Relaxed surfaces of Ti3C2 (R-3m)

Miller indices refer to the conventional cell with roughly a = 3.1 Å, c = 21.4 Å. A slab's termination, or an adsorbate's site, needn't be the most stable one. Unless it was free, the lattice is the bulk crystal's, which may come from another functional.

A (0001) slab (4 C and 6 Ti atoms), relaxed in r2SCAN:
10
Lattice="3.072 0 0 -1.536 2.6604 0 0 0 26.8431" pbc="T T F"
Ti 0 0 7.387
C 1.536 0.887 8.405
Ti 0 1.774 9.738
C 0 0 11.018
Ti 1.536 0.887 12.098
Ti 0 1.774 14.745
C 0 0 15.826
Ti 1.536 0.887 17.105
C 0 1.774 18.438
Ti 0 0 19.456

A (0 1 -1 11) slab (14 C and 21 Ti atoms), relaxed in r2SCAN:
35
Lattice="3.072 0 0 1.536 12.2372 0 0 0 25.9861" pbc="T T F"
Ti 3.072 3.166 7.4
C 1.536 4.446 7.663
Ti 3.072 5.886 8.296
C 1.536 7.408 8.614
Ti 1.536 0.908 8.993
Ti 3.072 8.657 9.075
C 3.072 2.257 9.244
Ti 1.536 3.785 9.816
C 3.072 5.263 10.277
Ti 1.536 6.663 10.647
Ti 1.536 10.991 10.603
C 1.536 0.142 10.873
Ti 3.072 1.645 11.395
C 1.536 3.132 11.882
Ti 3.072 8.893 12.149
Ti 3.072 4.502 12.219
C 1.536 10.26 12.513
Ti 3.072 11.75 12.993
C 3.072 1.002 13.473
Ti 1.536 2.369 13.837
Ti 1.536 6.761 13.768
C 3.072 8.13 14.104
Ti 1.536 9.617 14.591
C 3.072 11.121 15.113
Ti 3.072 4.6 15.339
Ti 3.072 0.272 15.383
C 1.536 6 15.709
Ti 3.072 7.478 16.17
C 1.536 9.006 16.742
Ti 1.536 2.606 16.911
Ti 3.072 10.355 16.993
C 3.072 3.855 17.372
Ti 1.536 5.377 17.69
C 3.072 6.817 18.323
Ti 1.536 8.097 18.586

A (01-18) slab (12 C and 18 Ti atoms), relaxed in r2SCAN:
30
Lattice="3.072 0 0 0 10.2432 0 0 0 25.0293" pbc="T T F"
Ti 0 3.684 7.418
C 1.536 5.017 7.448
Ti 0 6.541 7.835
C 1.536 8.108 7.907
Ti 0 9.414 8.175
Ti 1.536 1.773 9.306
C 0 3.173 9.385
Ti 1.536 4.736 9.681
C 0 6.271 9.896
Ti 1.536 7.709 10.033
Ti 0 10.165 11.149
C 1.536 1.333 11.3
Ti 0 2.892 11.575
C 1.536 4.431 11.829
Ti 0 5.84 11.942
Ti 1.536 8.307 13.087
C 0 9.715 13.2
Ti 1.536 1.011 13.455
C 0 2.57 13.729
Ti 1.536 3.981 13.881
Ti 0 6.437 14.996
C 1.536 7.876 15.133
Ti 0 9.411 15.348
C 1.536 0.73 15.645
Ti 0 2.131 15.723
Ti 1.536 4.732 16.855
C 0 6.038 17.122
Ti 1.536 7.605 17.194
Ti 1.536 0.219 17.611
C 0 9.13 17.581

A (01-15) slab (12 C and 18 Ti atoms), relaxed in r2SCAN:
30
Lattice="3.072 0 0 1.536 8.617 0 0 0 26.7009" pbc="T T F"
C 3.072 4.723 7.541
Ti 1.536 6.026 7.505
C 3.072 1.656 7.739
Ti 1.536 3.166 7.801
Ti 1.536 0.304 7.962
Ti 3.072 4.786 9.704
C 1.536 3.359 9.873
C 1.536 0.242 10.026
Ti 3.072 1.815 9.972
Ti 1.536 7.474 10.171
Ti 1.536 3.371 11.956
C 3.072 1.973 12.138
Ti 1.536 0.41 12.208
C 1.536 7.468 12.283
Ti 3.072 6.085 12.488
Ti 3.072 1.969 14.213
C 1.536 0.587 14.418
Ti 1.536 7.644 14.493
C 3.072 6.082 14.563
Ti 1.536 4.684 14.744
Ti 1.536 0.581 16.53
Ti 3.072 6.24 16.729
C 1.536 7.813 16.675
C 1.536 4.696 16.828
Ti 3.072 3.268 16.997
Ti 1.536 7.75 18.739
Ti 1.536 4.888 18.899
C 3.072 6.399 18.962
Ti 1.536 2.029 19.196
C 3.072 3.332 19.16
